Relaxed structures from a DFT study of a vacancy of Mg in MgO (Fm-3m)

They can include metastable forms, forms that only their symmetry keeps from distorting, and reference structures, such as a clean host or a free molecule. Many lattices were held, and may come from another functional. Learned potentials proposed many of the starting structures, and made any amorphous part.

A supercell with the defect (79 Mg and 80 O atoms, charge +2, net moment 4 μB), relaxed in HSE06:
159
Lattice="4.2038 8.4076 -8.4076 8.4076 8.4076 4.2038 8.4076 -8.4076 4.2038" pbc="T T T"
O 6.281 6.297 -6.302
Mg 4.204 6.448 -6.307
Mg 6.318 8.426 -6.303
O 8.409 8.405 -6.297
O 8.394 2.101 -4.233
Mg 10.53 2.101 -4.195
Mg 4.206 4.173 -4.168
O 6.296 4.195 -4.219
Mg 8.408 4.203 -4.201
O 10.514 4.202 -4.207
O 4.203 6.288 -4.233
Mg 6.302 6.306 -4.199
O 8.408 6.306 -4.204
Mg 10.514 6.306 -4.208
O 12.613 6.324 -4.174
O 6.301 8.409 -4.2
Mg 8.408 8.409 -4.207
O 10.519 8.416 -4.189
O 8.422 10.51 -4.174
Mg 10.541 10.51 -4.244
O 10.518 12.603 -4.189
O 12.613 14.697 -4.176
Mg 6.305 -0.004 -2.094
O 8.406 -0.003 -2.111
Mg 10.497 0.018 -2.105
O 12.612 0.033 -2.102
O 2.109 2.102 -2.096
O 6.306 2.101 -2.096
Mg 8.402 2.101 -2.102
O 10.5 2.102 -2.111
Mg 12.612 2.102 -2.102
O 14.723 2.102 -2.093
O 4.204 4.206 -2.093
Mg 6.305 4.207 -2.094
O 8.406 4.207 -2.111
Mg 10.497 4.185 -2.104
O 12.612 4.171 -2.102
Mg 14.726 4.186 -2.099
O 16.816 4.207 -2.094
Mg 12.612 6.164 -2.101
O 6.302 6.31 -2.105
Mg 8.399 6.3 -2.105
O 10.534 6.314 -2.105
O 14.688 6.315 -2.098
O 8.416 8.434 -2.105
Mg 10.479 8.374 -2.104
O 12.611 8.412 -2.101
Mg 14.745 8.375 -2.101
O 16.808 8.433 -2.1
Mg 8.266 10.509 -2.108
O 10.515 10.51 -2.105
O 14.708 10.509 -2.098
Mg 10.478 12.644 -2.104
O 12.612 12.607 -2.102
Mg 14.744 12.645 -2.101
O 16.807 12.586 -2.099
Mg 4.206 2.101 -2.046
Mg 6.306 -2.105 0
O 8.413 -2.111 -0.012
Mg 10.511 -2.104 0.002
O 2.102 -0.004 0.008
Mg 4.205 -0.006 0.009
O 6.306 -0.006 0
Mg 8.407 -0.006 -0.009
O 10.51 -0.004 -0.008
Mg 12.605 0.017 0.01
Mg 2.106 2.102 0.009
O 4.204 2.102 0.013
Mg 6.306 2.102 0
O 8.407 2.102 -0.013
Mg 10.506 2.102 -0.009
O 12.604 2.102 0.002
Mg 14.693 2.102 -0.008
Mg 4.205 4.21 0.009
O 6.305 4.209 0
Mg 8.407 4.21 -0.009
O 10.51 4.208 -0.008
Mg 12.605 4.187 0.01
O 14.709 4.202 0.003
Mg 16.815 4.203 -0.004
Mg 6.306 6.309 0
O 8.413 6.314 -0.012
Mg 10.511 6.306 0.002
O 12.61 6.321 -0.027
Mg 14.709 6.305 0.005
O 16.815 6.305 0
Mg 18.921 6.306 -0.005
Mg 8.414 8.409 0.001
O 10.524 8.418 -0.018
Mg 12.614 8.436 0.037
O 14.704 8.416 -0.015
Mg 16.815 8.408 0.004
O 18.922 8.409 -0.003
Mg 10.55 10.509 0.032
Mg 14.686 10.509 0.038
O 10.523 12.6 -0.018
O 12.619 10.508 0.057
Mg 8.405 2.103 2.047
Mg 6.329 -4.192 2.101
O 8.419 -4.201 2.1
Mg 10.513 -4.201 2.11
Mg 4.213 -2.096 2.105
O 6.309 -2.106 2.105
Mg 8.413 -2.099 2.096
O 10.51 -2.102 2.102
Mg 12.606 -2.104 2.109
Mg 6.306 -0.004 2.094
O 8.407 -0.004 2.091
Mg 10.506 -0.003 2.094
O 12.601 -0.003 2.104
Mg 14.69 -0.012 2.103
Mg 4.21 2.102 2.102
O 6.304 2.102 2.094
O 10.504 2.102 2.094
Mg 12.592 2.102 2.102
O 14.672 2.102 2.108
Mg 6.306 4.208 2.093
O 8.407 4.208 2.09
Mg 10.506 4.207 2.093
O 12.6 4.206 2.105
Mg 14.69 4.216 2.103
O 16.822 4.178 2.1
O 6.309 6.309 2.105
Mg 8.413 6.304 2.095
O 10.51 6.306 2.102
Mg 12.606 6.307 2.109
O 14.709 6.302 2.099
Mg 16.806 6.312 2.099
O 18.942 6.296 2.098
O 8.419 8.405 2.099
Mg 10.513 8.404 2.11
O 12.612 8.405 2.111
O 8.4 2.103 4.138
Mg 8.414 -8.391 4.194
O 8.416 -6.306 4.201
Mg 8.414 -4.221 4.194
O 10.509 -4.2 4.212
Mg 10.507 -2.1 4.202
O 12.607 -2.094 4.215
Mg 8.406 0.035 4.167
O 10.495 0.011 4.221
Mg 12.604 0.001 4.202
O 14.713 0.009 4.203
Mg 10.465 2.102 4.171
O 12.585 2.102 4.24
Mg 14.714 2.102 4.204
O 16.841 2.102 4.169
Mg 8.406 4.171 4.166
O 10.496 4.193 4.221
Mg 12.604 4.202 4.203
O 14.713 4.195 4.204
Mg 16.823 4.203 4.205
Mg 10.508 6.304 4.201
O 12.607 6.297 4.215
Mg 12.62 -2.108 6.308
Mg 14.737 -0.012 6.305
Mg 12.752 2.102 6.312
O 14.754 2.102 6.3
Mg 16.835 2.102 6.306

A supercell with the defect (79 Mg and 80 O atoms, charge +2, net moment 2 μB), relaxed in HSE06:
159
Lattice="4.2038 8.4076 -8.4076 8.4076 8.4076 4.2038 8.4076 -8.4076 4.2038" pbc="T T T"
O 6.283 6.298 -6.301
Mg 4.207 6.45 -6.304
Mg 6.319 8.426 -6.303
O 8.41 8.405 -6.297
O 8.394 2.102 -4.233
Mg 10.529 2.102 -4.195
Mg 4.205 4.171 -4.166
O 6.295 4.195 -4.22
Mg 8.408 4.203 -4.2
O 10.514 4.203 -4.207
O 4.203 6.289 -4.232
Mg 6.302 6.306 -4.199
O 8.408 6.306 -4.203
Mg 10.515 6.307 -4.209
O 12.613 6.325 -4.172
O 6.302 8.41 -4.2
Mg 8.408 8.41 -4.208
O 10.519 8.417 -4.188
O 8.424 10.509 -4.17
Mg 10.546 10.509 -4.25
O 10.519 12.602 -4.188
O 12.613 14.694 -4.173
Mg 6.305 -0.003 -2.094
O 8.406 -0.004 -2.111
Mg 10.497 0.019 -2.105
O 12.612 0.034 -2.102
O 2.106 2.102 -2.094
Mg 4.207 2.102 -2.051
O 6.307 2.102 -2.095
Mg 8.401 2.102 -2.102
O 10.499 2.102 -2.111
Mg 12.611 2.102 -2.102
O 14.725 2.102 -2.093
O 4.203 4.208 -2.091
Mg 6.305 4.207 -2.094
O 8.407 4.207 -2.111
Mg 10.497 4.185 -2.104
O 12.612 4.17 -2.102
Mg 14.727 4.185 -2.099
O 16.817 4.206 -2.093
Mg 12.614 6.162 -2.099
O 6.302 6.31 -2.105
Mg 8.398 6.299 -2.105
O 10.535 6.315 -2.105
O 14.69 6.313 -2.097
O 8.414 8.435 -2.104
Mg 10.474 8.37 -2.105
O 12.612 8.408 -2.103
Mg 14.746 8.373 -2.101
O 16.808 8.433 -2.099
Mg 8.256 10.509 -2.105
O 10.5 10.509 -2.108
O 14.704 10.51 -2.101
Mg 10.474 12.649 -2.104
O 12.612 12.611 -2.103
Mg 14.747 12.645 -2.101
O 16.808 12.587 -2.099
Mg 6.305 -2.105 0
O 8.412 -2.112 -0.012
Mg 10.511 -2.103 0.003
O 2.101 -0.004 0.008
Mg 4.205 -0.006 0.008
O 6.305 -0.006 -0.001
Mg 8.406 -0.005 -0.009
O 10.51 -0.005 -0.009
Mg 12.605 0.017 0.01
Mg 2.106 2.102 0.009
O 4.204 2.102 0.011
Mg 6.306 2.102 -0.001
O 8.408 2.102 -0.012
Mg 10.506 2.102 -0.009
O 12.604 2.102 0.001
Mg 14.691 2.102 -0.009
Mg 4.205 4.209 0.009
O 6.305 4.21 -0.001
Mg 8.407 4.209 -0.008
O 10.51 4.209 -0.009
Mg 12.604 4.186 0.01
O 14.709 4.201 0.004
Mg 16.816 4.202 -0.004
Mg 6.305 6.309 0
O 8.412 6.315 -0.012
Mg 10.511 6.306 0.003
O 12.61 6.321 -0.028
Mg 14.71 6.305 0.005
O 16.816 6.305 0.001
Mg 18.923 6.305 -0.005
Mg 8.413 8.408 0.002
O 10.523 8.42 -0.019
Mg 12.614 8.44 0.039
O 14.703 8.416 -0.016
Mg 16.815 8.408 0.004
O 18.922 8.409 -0.003
Mg 10.548 10.51 0.039
Mg 14.68 10.509 0.037
O 10.523 12.599 -0.02
O 12.615 10.509 0.057
Mg 6.328 -4.191 2.101
O 8.418 -4.2 2.1
Mg 10.513 -4.199 2.111
Mg 4.213 -2.096 2.105
O 6.31 -2.105 2.105
Mg 8.413 -2.098 2.095
O 10.509 -2.103 2.102
Mg 12.606 -2.104 2.109
Mg 6.307 -0.003 2.092
O 8.407 -0.006 2.088
Mg 10.506 -0.003 2.092
O 12.601 -0.004 2.104
Mg 14.688 -0.013 2.103
Mg 4.211 2.102 2.1
O 6.303 2.102 2.092
Mg 8.408 2.102 2.052
O 10.508 2.102 2.09
Mg 12.59 2.102 2.102
O 14.668 2.102 2.109
Mg 6.307 4.207 2.092
O 8.408 4.21 2.088
Mg 10.506 4.207 2.092
O 12.6 4.207 2.104
Mg 14.688 4.217 2.103
O 16.822 4.177 2.1
O 6.31 6.309 2.105
Mg 8.413 6.302 2.095
O 10.509 6.306 2.102
Mg 12.606 6.308 2.109
O 14.71 6.302 2.099
Mg 16.805 6.313 2.099
O 18.943 6.296 2.099
O 8.418 8.404 2.1
Mg 10.512 8.403 2.112
O 12.611 8.403 2.113
O 8.401 2.102 4.132
Mg 8.414 -8.391 4.194
O 8.415 -6.306 4.201
Mg 8.414 -4.22 4.194
O 10.509 -4.2 4.212
Mg 10.507 -2.099 4.202
O 12.607 -2.093 4.215
Mg 8.407 0.041 4.164
O 10.496 0.01 4.221
Mg 12.603 0.002 4.202
O 14.713 0.009 4.204
Mg 10.46 2.102 4.169
O 12.584 2.102 4.241
Mg 14.71 2.102 4.206
O 16.839 2.102 4.169
Mg 8.407 4.163 4.164
O 10.496 4.194 4.221
Mg 12.603 4.202 4.203
O 14.713 4.195 4.204
Mg 16.821 4.204 4.206
Mg 10.507 6.303 4.202
O 12.607 6.297 4.216
Mg 12.621 -2.109 6.309
Mg 14.736 -0.013 6.305
Mg 12.75 2.102 6.313
O 14.754 2.102 6.3
Mg 16.833 2.102 6.307
